Relaxed structures: Fm-3m BaF2(110) on R3c Ag3AsS3(11-20)

4 cells of BaF2(110) on 2 of Ag3AsS3(11-20), with [1-10] along [1-102]; the film is strained by +4.9% and −2.8% in the plane and −0.9% along its normal. The learned potential PET-MAD placed the film on the substrate, for up to three pairs of terminations. DFT then relaxed up to 6 Å on each side of the interface, with the rest of the substrate held and the rest of the film rigid, and the same atoms of each slab alone.

The strained slab of Fm-3m BaF2(110) alone (36 Ba and 72 F atoms), relaxed in r2SCAN+rVV10:
108
Lattice="-3.0532 7.9772 0 -10.649 -7.9772 0 0 0 30.24" pbc="T T F"
F -9.428 -4.578 6.518
F -6.114 -3.605 6.517
F -10.954 -0.592 6.519
F -7.638 0.383 6.513
F -4.866 1.4 6.521
F -1.553 2.377 6.514
F -6.391 5.388 6.516
F -3.081 6.367 6.512
Ba -10.054 -7.083 6.622
Ba -11.58 -3.095 6.62
Ba -5.491 -1.101 6.621
Ba -7.018 2.887 6.622
Ba -7.773 -4.088 8.547
Ba -9.299 -0.1 8.547
Ba -4.737 5.882 8.548
Ba -3.212 1.894 8.551
F -10.066 -2.623 8.652
F -7.002 -1.564 8.653
F -3.979 -0.627 8.653
F -0.914 0.428 8.655
F -11.595 1.369 8.652
F -8.529 2.422 8.652
F -5.506 3.361 8.655
F -2.44 4.417 8.652
Ba -10.052 -7.08 10.826
F -9.284 -4.549 10.788
F -6.258 -3.624 10.789
Ba -11.58 -3.089 10.827
Ba -5.492 -1.096 10.828
F -10.815 -0.558 10.789
F -7.785 0.364 10.79
F -4.722 1.433 10.789
F -1.697 2.359 10.789
Ba -7.019 2.893 10.829
F -6.252 5.422 10.789
F -3.225 6.346 10.788
Ba -7.772 -4.085 12.967
F -10.056 -2.621 12.967
F -7.016 -1.56 12.967
F -3.968 -0.626 12.967
Ba -9.299 -0.096 12.967
F -0.928 0.435 12.967
F -11.583 1.368 12.967
Ba -3.211 1.898 12.967
F -8.542 2.429 12.967
F -5.495 3.362 12.967
F -2.454 4.423 12.967
Ba -4.738 5.887 12.967
Ba -10.053 -7.076 15.123
F -9.296 -4.551 15.124
F -6.249 -3.618 15.123
Ba -11.579 -3.088 15.123
Ba -5.492 -1.093 15.123
F -10.823 -0.563 15.124
F -7.776 0.371 15.123
F -4.735 1.432 15.124
F -1.688 2.365 15.123
Ba -7.018 2.895 15.123
F -6.261 5.42 15.124
F -3.214 6.354 15.123
Ba -7.772 -4.085 17.28
F -10.056 -2.621 17.279
F -7.016 -1.56 17.28
F -3.968 -0.626 17.279
Ba -9.299 -0.096 17.28
F -0.928 0.435 17.28
F -11.583 1.368 17.279
Ba -3.211 1.898 17.28
F -8.542 2.429 17.28
F -5.495 3.362 17.279
F -2.454 4.423 17.28
Ba -4.738 5.887 17.28
Ba -10.054 -7.076 19.42
Ba -11.58 -3.087 19.42
Ba -5.492 -1.093 19.42
Ba -7.019 2.896 19.42
F -9.282 -4.548 19.46
F -6.256 -3.622 19.459
F -10.808 -0.56 19.46
F -7.783 0.367 19.459
F -4.721 1.435 19.46
F -1.695 2.361 19.459
F -6.247 5.423 19.46
F -3.221 6.349 19.459
F -10.069 -2.623 21.59
F -7.001 -1.567 21.592
F -3.982 -0.628 21.59
F -0.913 0.428 21.592
F -11.596 1.366 21.59
F -8.528 2.422 21.592
F -5.508 3.36 21.59
F -2.44 4.416 21.592
Ba -7.772 -4.09 21.693
Ba -9.299 -0.101 21.693
Ba -3.211 1.893 21.693
Ba -4.738 5.882 21.693
Ba -10.053 -7.083 23.622
Ba -11.58 -3.095 23.622
Ba -5.492 -1.101 23.622
Ba -7.019 2.888 23.622
F -9.428 -4.58 23.723
F -6.113 -3.606 23.728
F -10.955 -0.592 23.723
F -7.639 0.383 23.728
F -4.867 1.403 23.723
F -1.551 2.377 23.728
F -6.393 5.391 23.723
F -3.078 6.366 23.728
